Relaxed structures from a DFT study of interstitial Si at the Si core of the basal 30° Shockley partial in SiC (P63mc)

They can include metastable forms and reference structures, such as a clean host or a free molecule. Learned potentials proposed many of the starting structures, and made any amorphous part.

The defect in the dipole's cell (C448Si449, charge -2), relaxed in r2SCAN:
897
Lattice="19.1785 -20.1684 -0.681 18.2296 20.1684 0.7312 0 0 12.3107" pbc="T T T"
Si 11.867 0.265 0.041
C 19.022 -2.834 0.139
C 24.196 -2.8 0.068
Si 20.787 -2.2 0.101
C 15.386 -0.331 0.075
C 17.283 -17.956 0.209
Si 20.842 -17.333 0.208
C 20.881 -5.351 0.224
Si 19.094 -4.729 0.213
Si 15.481 -2.22 0.181
C 15.559 -15.434 0.293
C 20.892 -15.443 0.257
Si 19.117 -14.809 0.268
C 19.143 -12.914 0.293
C 24.503 -12.928 0.318
Si 15.586 -12.291 0.325
Si 20.927 -12.289 0.293
C 15.592 -10.406 0.322
C 20.93 -10.399 0.3
Si 17.369 -9.774 0.298
Si 22.714 -9.759 0.322
C 17.357 -7.881 0.275
C 22.699 -7.861 0.31
Si 15.58 -7.264 0.291
Si 20.916 -7.241 0.273
C 15.554 -5.378 0.261
Si 13.777 -4.758 0.304
Si 24.449 -4.69 0.252
C 13.733 -2.865 0.268
Si 10.25 -2.321 0.335
C 13.808 -12.906 0.362
C 10.258 -10.397 0.422
C 26.286 -10.406 0.391
Si 12.037 -9.781 0.371
C 12.033 -7.897 0.351
Si 10.254 -7.291 0.413
Si 26.259 -7.196 0.408
C 10.25 -5.418 0.418
C 26.232 -5.309 0.416
Si 28.068 -9.756 0.461
C 28.058 -7.852 0.497
Si 8.482 -4.788 0.496
C 8.489 -2.91 0.537
C 31.708 -5.36 0.639
Si 29.911 -4.676 0.592
Si 27.553 -2.728 0.585
Si 8.671 0.248 0.594
C 3.234 -2.847 0.681
Si 5.007 -2.223 0.659
C 30.198 -2.809 0.812
Si 31.901 -2.194 0.804
C 5.083 -0.329 0.757
Si 3.335 0.312 0.79
C 31.945 -0.29 0.892
Si 30.194 0.346 0.948
Si 35.443 0.32 0.866
C 3.433 2.202 0.884
Si 7.054 2.789 0.944
C 8.851 2.114 0.992
C 30.225 2.247 1.042
Si 33.748 2.844 0.978
C 7.092 4.684 1.002
Si 5.306 5.34 0.971
Si 7.113 7.866 1.046
Si 28.484 2.94 1.129
Si 10.698 5.3 1.126
Si 32.021 5.371 1.071
C 10.691 7.211 1.13
C 28.493 4.809 1.154
Si 26.714 5.405 1.223
C 26.711 7.289 1.221
Si 12.474 7.854 1.211
Si 28.489 7.895 1.165
C 12.471 9.747 1.226
Si 24.93 10.393 1.223
C 24.934 12.276 1.222
C 24.992 2.258 1.291
Si 23.222 2.862 1.344
C 12.496 4.683 1.259
C 17.862 4.726 1.349
C 23.18 4.753 1.303
Si 16.075 5.35 1.324
Si 21.405 5.37 1.328
C 16.053 7.245 1.285
C 21.385 7.263 1.302
Si 17.829 7.875 1.304
Si 23.157 7.89 1.276
C 17.823 9.763 1.297
C 23.153 9.772 1.263
Si 14.254 10.389 1.273
Si 19.601 10.397 1.295
C 14.27 12.284 1.301
C 19.614 12.289 1.306
Si 12.486 12.926 1.274
Si 17.838 12.913 1.321
Si 23.165 12.904 1.272
C 23.183 14.788 1.306
Si 21.42 15.428 1.348
Si 25.069 0.352 1.38
C 14.336 2.189 1.413
C 19.698 2.217 1.405
Si 12.522 2.787 1.35
Si 17.913 2.837 1.411
C 17.874 14.801 1.359
Si 16.101 15.436 1.369
C 16.172 17.333 1.44
Si 17.948 17.962 1.444
C 23.328 -0.29 1.482
Si 19.796 0.32 1.507
C 18.026 19.859 1.517
Si 23.47 -2.18 1.641
C 18.045 -0.321 1.554
Si 14.446 0.298 1.589
C 19.942 -17.959 1.735
C 16.377 -2.848 1.719
C 21.692 -2.819 1.673
Si 18.134 -2.211 1.667
C 12.657 -0.353 1.687
Si 18.175 -17.33 1.756
C 18.221 -15.44 1.802
Si 16.451 -14.807 1.831
Si 21.796 -14.815 1.804
C 21.819 -12.918 1.831
Si 18.254 -12.291 1.836
C 18.258 -10.404 1.836
Si 20.038 -9.768 1.834
C 14.691 -7.885 1.839
C 20.024 -7.874 1.814
Si 18.244 -7.254 1.806
C 18.213 -5.366 1.765
C 23.559 -5.331 1.806
Si 16.434 -4.741 1.781
Si 21.77 -4.715 1.76
Si 12.822 -2.236 1.8
C 16.473 -12.914 1.856
Si 12.925 -12.282 1.911
Si 23.607 -12.293 1.853
C 12.927 -10.403 1.902
C 23.607 -10.401 1.869
Si 14.702 -9.776 1.863
Si 25.392 -9.76 1.922
C 25.377 -7.865 1.939
Si 12.912 -7.271 1.877
Si 23.595 -7.225 1.854
C 12.89 -5.383 1.86
Si 11.113 -4.762 1.94
C 11.063 -2.835 1.948
Si 9.367 -9.782 1.97
C 9.365 -7.904 1.958
Si 7.593 -7.281 2.02
C 7.602 -5.405 2.046
Si 27.28 -4.731 1.998
Si 28.993 -7.248 2.054
C 29.052 -5.386 2.098
Si 5.845 -4.753 2.11
Si 7.669 -2.261 2.12
Si 32.615 -4.724 2.204
C 5.884 -2.859 2.171
Si 2.364 -2.21 2.233
C 7.832 -0.369 2.198
C 32.751 -2.83 2.337
Si 34.502 -2.204 2.331
C 2.436 -0.315 2.308
Si 0.683 0.318 2.337
Si 6.032 0.287 2.284
Si 27.653 0.486 2.314
C 27.616 -2.942 2.379
Si 29.284 -2.186 2.372
C 34.564 -0.304 2.405
Si 32.802 0.331 2.447
Si 4.349 2.82 2.439
C 29.323 -0.296 2.502
C 6.131 2.174 2.451
C 32.865 2.224 2.519
C 4.398 4.712 2.494
Si 9.782 2.729 2.622
Si 31.105 2.86 2.579
C 9.792 4.645 2.629
C 31.134 4.751 2.618
Si 8.002 5.312 2.565
C 8.009 7.22 2.59
C 27.627 2.329 2.689
Si 29.372 5.404 2.685
C 29.378 7.287 2.696
Si 9.794 7.854 2.659
C 9.791 9.753 2.69
Si 25.861 2.9 2.796
C 25.834 4.781 2.78
Si 13.394 5.33 2.8
Si 24.06 5.387 2.827
C 13.376 7.229 2.766
C 18.722 7.254 2.848
C 24.046 7.276 2.811
Si 15.155 7.866 2.815
Si 20.495 7.881 2.841
Si 25.822 7.894 2.767
C 15.15 9.755 2.817
C 20.49 9.767 2.83
C 25.818 9.771 2.753
Si 11.58 10.386 2.759
Si 16.931 10.392 2.836
Si 22.266 10.398 2.807
C 11.596 12.276 2.796
C 22.276 12.286 2.813
Si 20.504 12.911 2.846
C 26.061 -0.288 2.928
C 11.606 2.135 2.893
C 22.348 2.23 2.901
Si 15.235 2.824 2.94
Si 20.573 2.845 2.929
C 15.188 4.713 2.863
C 20.525 4.736 2.878
Si 18.744 5.359 2.881
C 16.947 12.286 2.856
Si 15.167 12.912 2.85
C 15.212 14.8 2.896
C 20.532 14.798 2.883
Si 18.765 15.433 2.909
Si 22.44 0.331 3.005
C 17.029 2.206 2.959
C 18.82 17.328 2.973
C 15.392 -0.335 3.117
C 20.685 -0.309 3.062
Si 17.139 0.311 3.068
C 19.027 -2.834 3.22
C 24.486 -2.802 3.197
Si 15.478 -2.224 3.244
Si 20.794 -2.2 3.185
C 17.285 -17.955 3.29
Si 20.844 -17.333 3.284
C 20.893 -15.444 3.335
Si 19.118 -14.81 3.345
C 15.554 -5.379 3.334
C 20.878 -5.357 3.303
Si 19.094 -4.73 3.292
Si 24.496 -4.706 3.332
C 13.731 -2.87 3.324
Si 26.315 -2.147 3.334
Si 11.788 0.254 3.289
C 15.561 -15.433 3.372
C 13.809 -12.905 3.44
C 19.143 -12.915 3.37
C 24.501 -12.927 3.395
Si 15.587 -12.291 3.401
Si 20.927 -12.29 3.37
C 15.592 -10.406 3.396
C 20.93 -10.401 3.377
Si 12.037 -9.78 3.447
Si 17.368 -9.775 3.374
Si 22.714 -9.763 3.399
C 12.033 -7.897 3.428
C 17.356 -7.883 3.35
C 22.696 -7.866 3.389
Si 15.58 -7.265 3.367
Si 20.913 -7.245 3.351
Si 13.778 -4.761 3.376
C 10.258 -10.395 3.5
C 26.289 -10.412 3.471
Si 28.074 -9.77 3.542
Si 10.254 -7.292 3.481
Si 26.281 -7.233 3.492
C 10.248 -5.42 3.488
C 26.281 -5.353 3.481
C 28.073 -7.87 3.575
Si 8.479 -4.794 3.584
C 8.475 -2.921 3.648
Si 10.227 -2.319 3.595
C 31.714 -5.361 3.721
Si 29.936 -4.709 3.681
Si 5.01 -2.223 3.729
C 3.235 -2.847 3.754
C 5.093 -0.328 3.8
Si 3.34 0.311 3.848
Si 8.595 0.263 3.844
C 30.108 -2.821 3.886
Si 31.855 -2.193 3.884
C 31.904 -0.289 3.982
Si 30.133 0.35 4.045
Si 35.448 0.322 3.95
C 3.436 2.201 3.959
Si 7.04 2.804 4.029
Si 5.302 5.344 4.049
C 8.815 2.138 4.088
C 30.221 2.241 4.124
Si 33.751 2.846 4.059
C 7.085 4.694 4.081
Si 7.113 7.861 4.125
C 10.217 -0.509 4.157
Si 28.477 2.904 4.215
C 28.489 4.79 4.234
Si 10.699 5.3 4.201
Si 32.023 5.371 4.15
C 10.692 7.211 4.208
Si 28.49 7.898 4.242
C 12.502 4.688 4.33
Si 26.717 5.405 4.301
C 26.713 7.289 4.298
Si 12.475 7.853 4.292
C 12.472 9.746 4.31
C 23.153 9.772 4.339
Si 24.93 10.394 4.299
C 24.935 12.277 4.298
Si 12.487 12.919 4.35
Si 23.165 12.905 4.347
Si 25.121 0.348 4.443
C 25 2.25 4.355
Si 12.535 2.797 4.422
Si 23.225 2.857 4.415
C 17.86 4.725 4.427
C 23.183 4.75 4.38
Si 16.074 5.349 4.402
Si 21.406 5.369 4.405
C 16.052 7.244 4.365
C 21.386 7.262 4.38
Si 17.828 7.874 4.382
Si 23.157 7.891 4.352
C 17.823 9.762 4.376
Si 14.254 10.388 4.352
Si 19.601 10.396 4.372
C 14.27 12.284 4.38
C 19.615 12.288 4.385
Si 17.839 12.912 4.4
C 17.876 14.8 4.441
C 23.184 14.789 4.379
Si 21.421 15.429 4.424
C 23.357 -0.296 4.536
C 14.352 2.191 4.485
C 19.692 2.217 4.481
Si 17.908 2.835 4.488
Si 16.106 15.435 4.451
C 16.19 17.33 4.539
Si 17.958 17.962 4.532
C 18.023 -0.319 4.63
Si 14.529 0.297 4.649
Si 19.781 0.32 4.58
C 18.03 19.859 4.601
C 21.725 -2.823 4.728
Si 18.12 -2.21 4.739
Si 23.517 -2.188 4.701
C 12.841 -0.368 4.742
C 19.946 -17.96 4.814
Si 18.178 -17.33 4.835
C 18.206 -5.368 4.84
Si 21.78 -4.721 4.827
C 16.361 -2.845 4.794
C 18.223 -15.439 4.881
Si 16.452 -14.806 4.91
Si 21.793 -14.812 4.883
C 16.473 -12.912 4.934
C 21.818 -12.917 4.909
Si 18.253 -12.291 4.913
Si 23.607 -12.295 4.932
C 18.257 -10.404 4.914
C 23.607 -10.404 4.947
Si 14.707 -9.781 4.94
Si 20.037 -9.77 4.911
C 14.702 -7.897 4.916
C 20.02 -7.877 4.89
Si 18.24 -7.256 4.883
Si 23.596 -7.234 4.931
C 12.923 -5.423 4.937
C 23.574 -5.341 4.873
Si 16.426 -4.74 4.857
Si 12.866 -2.263 4.873
Si 12.926 -12.279 4.987
C 12.928 -10.4 4.98
Si 9.368 -9.777 5.048
Si 25.393 -9.766 5.001
C 9.368 -7.896 5.036
C 25.38 -7.869 5.014
Si 12.929 -7.29 4.954
Si 11.152 -4.841 5.013
Si 27.189 -4.659 5.011
C 11.162 -3.012 5.016
C 27.207 -2.737 4.978
Si 7.592 -7.283 5.099
Si 28.966 -7.22 5.134
C 7.595 -5.41 5.126
C 28.985 -5.319 5.17
Si 5.836 -4.759 5.189
Si 7.607 -2.253 5.202
Si 32.608 -4.724 5.286
C 5.852 -2.873 5.251
Si 2.374 -2.21 5.314
Si 29.054 -2.164 5.321
C 7.62 -0.359 5.299
C 32.71 -2.831 5.405
Si 34.48 -2.203 5.405
C 2.456 -0.314 5.386
Si 0.693 0.317 5.416
Si 5.936 0.303 5.376
C 34.556 -0.304 5.478
Si 32.796 0.331 5.515
C 6.107 2.187 5.532
Si 4.339 2.832 5.519
C 29.186 -0.266 5.552
C 32.863 2.223 5.596
C 4.392 4.719 5.573
Si 8.005 5.312 5.642
Si 9.801 2.742 5.689
Si 31.103 2.859 5.655
C 9.798 4.652 5.707
C 31.134 4.751 5.695
C 8.011 7.218 5.67
Si 9.795 7.852 5.74
C 27.593 2.364 5.768
Si 29.374 5.409 5.755
C 13.375 7.227 5.847
C 29.38 7.29 5.77
Si 25.821 7.899 5.843
C 9.791 9.752 5.772
C 25.819 9.775 5.83
Si 11.572 10.396 5.838
C 10.245 -0.518 5.897
Si 25.836 2.92 5.867
C 15.186 4.712 5.944
C 25.824 4.795 5.856
Si 13.392 5.327 5.882
Si 24.053 5.396 5.904
C 18.722 7.254 5.925
C 24.044 7.282 5.888
Si 15.154 7.866 5.894
Si 20.495 7.882 5.918
C 15.149 9.756 5.896
C 20.491 9.768 5.908
Si 16.93 10.393 5.914
Si 22.267 10.399 5.885
C 11.577 12.299 5.873
C 16.944 12.287 5.934
C 22.277 12.288 5.891
Si 15.163 12.914 5.93
Si 20.505 12.912 5.924
C 25.939 -0.279 6.004
C 11.637 2.153 5.953
C 17.025 2.207 6.04
C 22.347 2.23 5.97
Si 15.23 2.824 6.021
Si 20.571 2.846 6.002
C 20.524 4.736 5.954
Si 18.744 5.36 5.957
C 15.205 14.803 5.975
C 20.534 14.799 5.961
Si 18.767 15.434 5.988
C 20.682 -0.311 6.122
Si 22.438 0.331 6.059
Si 27.592 0.54 6.137
C 18.829 17.329 6.057
Si 20.786 -2.204 6.237
C 15.382 -0.331 6.227
Si 11.867 0.265 6.196
Si 17.131 0.311 6.163
C 19.02 -2.836 6.279
C 24.407 -2.801 6.292
Si 15.475 -2.22 6.332
C 17.284 -17.955 6.367
Si 20.843 -17.332 6.365
C 15.56 -15.433 6.449
C 20.893 -15.443 6.413
Si 19.118 -14.809 6.424
C 19.142 -12.915 6.448
Si 20.927 -12.29 6.449
C 17.355 -7.883 6.429
Si 15.579 -7.264 6.445
Si 20.912 -7.247 6.425
C 15.552 -5.379 6.414
C 20.878 -5.359 6.37
Si 19.092 -4.732 6.362
Si 24.466 -4.702 6.417
C 13.729 -2.865 6.421
Si 26.2 -2.14 6.356
C 13.809 -12.903 6.517
C 24.503 -12.929 6.473
Si 15.587 -12.29 6.48
C 15.591 -10.406 6.477
C 20.929 -10.402 6.455
C 26.29 -10.411 6.548
Si 12.038 -9.779 6.527
Si 17.368 -9.774 6.453
Si 22.712 -9.764 6.476
C 12.033 -7.896 6.506
C 22.694 -7.869 6.463
C 26.27 -5.309 6.53
Si 13.776 -4.759 6.458
Si 10.25 -2.321 6.49
C 10.259 -10.395 6.577
Si 28.071 -9.761 6.62
Si 10.255 -7.29 6.569
Si 26.275 -7.21 6.562
C 10.25 -5.418 6.573
C 28.065 -7.853 6.654
Si 8.482 -4.788 6.651
C 8.489 -2.91 6.693
Si 8.671 0.247 6.75
C 31.683 -5.345 6.793
Si 29.894 -4.688 6.754
C 3.238 -2.847 6.839
Si 5.01 -2.223 6.816
C 29.951 -2.795 6.876
Si 31.768 -2.194 6.922
C 5.085 -0.329 6.913
Si 3.337 0.312 6.947
C 31.894 -0.294 7.036
Si 35.441 0.321 7.024
C 3.434 2.202 7.04
Si 30.143 0.335 7.106
C 8.851 2.114 7.147
Si 7.054 2.788 7.1
Si 33.749 2.845 7.135
Si 5.306 5.339 7.126
C 30.207 2.242 7.193
C 7.093 4.683 7.158
Si 32.022 5.375 7.226
Si 7.115 7.862 7.203
Si 28.478 2.959 7.292
C 28.492 4.822 7.31
Si 10.698 5.3 7.282
C 10.691 7.212 7.288
Si 28.49 7.898 7.32
C 24.979 2.27 7.427
C 12.496 4.683 7.415
Si 26.713 5.418 7.376
C 16.053 7.246 7.442
C 26.711 7.297 7.374
Si 12.473 7.858 7.37
Si 23.155 7.894 7.43
C 12.467 9.755 7.386
C 23.153 9.774 7.417
Si 14.25 10.394 7.43
Si 19.601 10.397 7.45
Si 24.93 10.394 7.378
C 24.934 12.276 7.377
Si 12.473 12.931 7.43
Si 23.165 12.904 7.427
Si 25.035 0.37 7.524
Si 12.522 2.787 7.506
Si 23.21 2.869 7.491
C 17.86 4.727 7.503
C 23.175 4.758 7.456
Si 16.074 5.351 7.479
Si 21.4 5.373 7.483
C 21.383 7.266 7.458
Si 17.828 7.876 7.459
C 17.822 9.764 7.454
C 14.26 12.292 7.457
C 19.613 12.29 7.462
Si 17.836 12.914 7.478
C 17.871 14.802 7.517
C 23.184 14.788 7.462
Si 16.098 15.438 7.529
Si 21.422 15.428 7.505
C 23.299 -0.29 7.617
C 14.336 2.189 7.569
C 19.693 2.218 7.555
Si 17.91 2.837 7.564
C 16.17 17.332 7.611
Si 17.948 17.962 7.607
C 18.037 -0.322 7.702
Si 14.445 0.298 7.744
Si 19.785 0.32 7.65
C 18.025 19.859 7.675
C 21.657 -2.826 7.789
Si 18.122 -2.213 7.809
Si 23.419 -2.186 7.76
C 12.657 -0.353 7.843
C 19.943 -17.959 7.891
Si 18.176 -17.328 7.911
C 18.21 -5.369 7.915
C 23.555 -5.344 7.947
Si 16.431 -4.742 7.933
Si 21.763 -4.722 7.9
C 16.369 -2.849 7.867
C 27.171 -2.712 7.916
C 18.222 -15.439 7.958
Si 16.451 -14.806 7.986
Si 21.796 -14.815 7.96
C 16.473 -12.913 8.011
C 21.82 -12.918 7.987
Si 18.253 -12.291 7.991
Si 23.608 -12.293 8.009
C 18.257 -10.404 7.992
C 23.606 -10.402 8.024
Si 14.702 -9.775 8.018
Si 20.037 -9.769 7.989
C 14.692 -7.884 7.995
C 20.021 -7.876 7.967
Si 12.913 -7.27 8.033
Si 18.243 -7.255 7.959
Si 23.59 -7.232 8.005
C 12.89 -5.383 8.015
Si 12.822 -2.236 7.955
Si 12.925 -12.28 8.066
C 12.928 -10.401 8.058
Si 9.367 -9.781 8.125
Si 25.392 -9.758 8.075
C 9.365 -7.903 8.114
C 25.376 -7.86 8.081
Si 11.113 -4.762 8.095
Si 27.163 -4.645 8.089
C 11.063 -2.835 8.103
Si 7.594 -7.281 8.176
Si 28.956 -7.205 8.22
C 7.603 -5.405 8.201
C 28.968 -5.302 8.249
Si 5.846 -4.753 8.266
C 5.886 -2.859 8.327
Si 7.67 -2.261 8.276
Si 32.586 -4.718 8.363
Si 2.366 -2.21 8.389
Si 29.007 -2.157 8.417
C 7.833 -0.369 8.354
Si 6.033 0.287 8.44
C 32.649 -2.822 8.455
Si 34.448 -2.202 8.469
C 2.436 -0.314 8.464
Si 0.683 0.319 8.492
Si 27.607 0.538 8.497
C 34.543 -0.304 8.551
Si 32.779 0.327 8.592
C 6.131 2.174 8.607
Si 4.35 2.821 8.595
C 29.261 -0.28 8.655
C 32.856 2.223 8.668
Si 31.098 2.866 8.727
C 4.399 4.712 8.65
Si 8.003 5.312 8.721
C 8.01 7.219 8.747
C 27.604 2.367 8.849
Si 9.782 2.729 8.777
C 9.792 4.645 8.785
C 31.132 4.756 8.768
Si 29.371 5.41 8.843
Si 9.793 7.857 8.817
C 9.788 9.758 8.848
Si 25.839 2.932 8.939
C 25.827 4.804 8.928
C 13.376 7.232 8.922
C 29.378 7.291 8.852
Si 25.82 7.898 8.922
C 25.818 9.773 8.909
Si 11.568 10.403 8.917
C 11.606 2.135 9.049
C 22.336 2.239 9.048
C 15.188 4.713 9.019
C 20.519 4.74 9.033
Si 13.394 5.332 8.956
Si 18.741 5.362 9.035
Si 24.052 5.399 8.98
C 18.72 7.256 9.003
C 24.043 7.284 8.965
Si 15.154 7.869 8.971
Si 20.493 7.885 8.996
C 15.147 9.76 8.973
C 20.49 9.77 8.985
Si 16.928 10.395 8.992
Si 22.266 10.399 8.963
C 11.569 12.308 8.953
C 16.939 12.291 9.011
C 22.276 12.287 8.968
Si 15.156 12.919 9.008
Si 20.504 12.912 9.001
C 15.191 14.81 9.049
C 20.531 14.798 9.038
C 25.973 -0.219 9.051
Si 22.405 0.34 9.142
C 17.031 2.206 9.115
Si 15.235 2.825 9.096
Si 20.564 2.85 9.081
Si 18.764 15.434 9.064
C 18.822 17.328 9.129
C 20.659 -0.31 9.203
Si 17.139 0.309 9.223
C 24.295 -2.786 9.295
Si 20.752 -2.202 9.31
Si 26.076 -2.114 9.266
C 15.393 -0.335 9.273
C 17.282 -17.955 9.441
Si 20.844 -17.333 9.44
C 20.873 -5.359 9.449
Si 19.088 -4.731 9.441
C 18.999 -2.837 9.359
Si 15.48 -2.224 9.399
Si 11.789 0.254 9.445
C 15.559 -15.433 9.525
C 20.893 -15.443 9.49
Si 19.118 -14.809 9.5
C 19.142 -12.915 9.526
Si 20.927 -12.289 9.526
C 20.929 -10.401 9.533
Si 17.369 -9.774 9.53
C 17.357 -7.882 9.506
C 22.694 -7.867 9.541
Si 15.58 -7.264 9.523
Si 20.912 -7.246 9.503
C 15.555 -5.379 9.49
Si 13.778 -4.761 9.531
Si 24.464 -4.684 9.481
C 13.733 -2.869 9.479
C 13.809 -12.904 9.595
C 24.501 -12.925 9.551
Si 15.587 -12.29 9.556
C 15.592 -10.406 9.552
C 26.287 -10.407 9.623
Si 12.037 -9.78 9.603
Si 22.713 -9.762 9.554
C 12.033 -7.897 9.584
Si 10.255 -7.292 9.637
Si 26.273 -7.19 9.631
C 10.248 -5.42 9.644
C 26.257 -5.309 9.6
C 10.258 -10.394 9.656
Si 28.068 -9.754 9.697
C 28.058 -7.851 9.73
Si 8.479 -4.794 9.74
Si 29.878 -4.685 9.848
C 8.477 -2.921 9.804
Si 10.228 -2.319 9.751
C 31.679 -5.34 9.873
C 3.237 -2.847 9.909
Si 5.01 -2.223 9.884
C 29.924 -2.79 9.983
Si 31.755 -2.187 10.009
C 5.093 -0.328 9.956
Si 3.34 0.312 10.003
Si 8.596 0.263 9.999
C 31.888 -0.287 10.123
Si 35.44 0.321 10.097
C 3.436 2.201 10.114
Si 30.132 0.371 10.184
C 8.815 2.138 10.244
Si 7.04 2.804 10.185
Si 33.747 2.845 10.209
C 7.085 4.694 10.237
Si 5.303 5.345 10.205
C 10.218 -0.509 10.313
C 30.215 2.26 10.261
Si 32.022 5.372 10.303
Si 7.113 7.864 10.28
Si 28.469 2.911 10.379
C 28.486 4.795 10.391
Si 10.7 5.301 10.356
C 10.692 7.213 10.363
Si 12.473 7.859 10.446
Si 28.489 7.899 10.399
Si 25.039 0.442 10.54
C 24.968 2.315 10.485
C 12.502 4.688 10.486
C 23.17 4.768 10.534
Si 26.713 5.408 10.458
C 16.052 7.245 10.519
C 21.381 7.269 10.535
C 26.711 7.291 10.454
Si 17.828 7.876 10.537
Si 23.155 7.893 10.509
C 12.466 9.757 10.463
C 17.822 9.764 10.53
C 23.153 9.774 10.495
Si 14.249 10.396 10.507
Si 19.6 10.398 10.527
Si 24.93 10.394 10.456
C 14.257 12.294 10.536
C 19.613 12.29 10.539
C 24.935 12.277 10.454
Si 12.468 12.937 10.513
Si 23.165 12.905 10.502
C 23.184 14.789 10.535
C 14.353 2.191 10.641
C 19.694 2.217 10.639
Si 12.536 2.797 10.577
Si 17.91 2.835 10.645
Si 23.204 2.884 10.564
C 17.86 4.725 10.582
Si 16.074 5.349 10.557
Si 21.398 5.378 10.56
Si 17.836 12.914 10.554
C 17.87 14.803 10.592
Si 16.096 15.438 10.602
Si 21.421 15.429 10.579
C 26.821 -2.744 10.726
C 23.302 -0.276 10.671
Si 19.781 0.319 10.738
C 16.165 17.333 10.669
Si 17.944 17.963 10.676
Si 23.369 -2.181 10.802
C 18.024 -0.32 10.789
Si 14.532 0.297 10.806
C 18.024 19.859 10.751
C 21.626 -2.824 10.858
Si 18.122 -2.211 10.897
C 12.843 -0.368 10.899
C 19.944 -17.96 10.967
Si 18.176 -17.33 10.987
C 18.222 -15.44 11.035
Si 21.793 -14.81 11.038
C 20.023 -7.873 11.047
Si 18.243 -7.253 11.039
C 18.21 -5.365 10.998
C 23.556 -5.336 11.021
Si 16.428 -4.739 11.014
Si 21.761 -4.717 10.976
C 16.364 -2.844 10.952
Si 12.869 -2.263 11.029
Si 16.45 -14.807 11.064
C 16.473 -12.913 11.089
C 21.818 -12.915 11.064
Si 12.925 -12.281 11.143
Si 18.253 -12.29 11.069
Si 23.608 -12.291 11.088
C 12.928 -10.401 11.136
C 18.258 -10.403 11.07
C 23.608 -10.399 11.102
Si 14.707 -9.781 11.096
Si 20.038 -9.767 11.067
C 14.703 -7.897 11.073
Si 12.93 -7.29 11.11
Si 23.594 -7.224 11.081
C 12.924 -5.422 11.093
Si 9.368 -9.777 11.204
Si 25.393 -9.752 11.15
C 9.368 -7.896 11.192
C 25.378 -7.853 11.156
Si 11.153 -4.841 11.169
Si 27.156 -4.536 11.218
C 11.165 -3.012 11.172
Si 7.592 -7.283 11.255
Si 28.954 -7.193 11.29
C 7.595 -5.41 11.281
C 28.969 -5.306 11.323
Si 5.835 -4.759 11.344
Si 32.599 -4.722 11.439
C 5.852 -2.873 11.407
Si 7.607 -2.253 11.358
C 32.694 -2.825 11.518
Si 2.37 -2.21 11.465
Si 34.47 -2.203 11.535
C 7.62 -0.359 11.455
C 2.454 -0.314 11.539
Si 5.935 0.303 11.532
Si 29.198 -2.085 11.639
C 34.557 -0.305 11.625
Si 0.69 0.317 11.568
C 29.267 -0.203 11.709
Si 32.798 0.33 11.662
C 6.106 2.188 11.687
C 32.861 2.224 11.744
Si 4.339 2.833 11.675
C 4.392 4.72 11.728
Si 9.801 2.742 11.844
Si 31.102 2.86 11.803
C 31.133 4.752 11.848
Si 8.004 5.314 11.797
C 8.01 7.221 11.824
C 27.595 2.333 11.923
C 9.798 4.652 11.862
Si 29.372 5.408 11.912
C 29.379 7.289 11.927
Si 9.793 7.857 11.894
C 9.787 9.757 11.924
Si 25.802 -1.977 12.046
Si 25.84 2.906 12.022
C 25.824 4.788 12.013
Si 13.392 5.327 12.036
C 13.375 7.228 11.999
C 24.044 7.281 12.044
Si 15.154 7.867 12.047
Si 25.821 7.896 12
C 15.149 9.757 12.048
C 25.819 9.774 11.986
Si 11.568 10.403 11.995
Si 22.267 10.399 12.041
C 11.569 12.305 12.034
C 22.276 12.289 12.046
C 10.246 -0.518 12.053
C 25.847 -0.138 12.06
C 11.637 2.153 12.108
C 22.352 2.237 12.131
C 15.187 4.712 12.099
C 20.524 4.737 12.111
Si 18.744 5.36 12.113
Si 24.053 5.394 12.06
C 18.721 7.255 12.08
Si 20.494 7.884 12.074
C 20.49 9.77 12.063
Si 16.929 10.394 12.069
C 16.943 12.288 12.088
Si 15.162 12.916 12.084
Si 20.504 12.913 12.079
C 15.202 14.805 12.125
C 20.532 14.8 12.114
Si 18.764 15.434 12.14
Si 22.441 0.337 12.223
C 17.028 2.206 12.198
Si 15.232 2.823 12.177
Si 20.574 2.847 12.162
C 18.821 17.329 12.202
C 20.686 -0.308 12.289
Si 17.136 0.311 12.324
Si 27.594 0.47 12.276
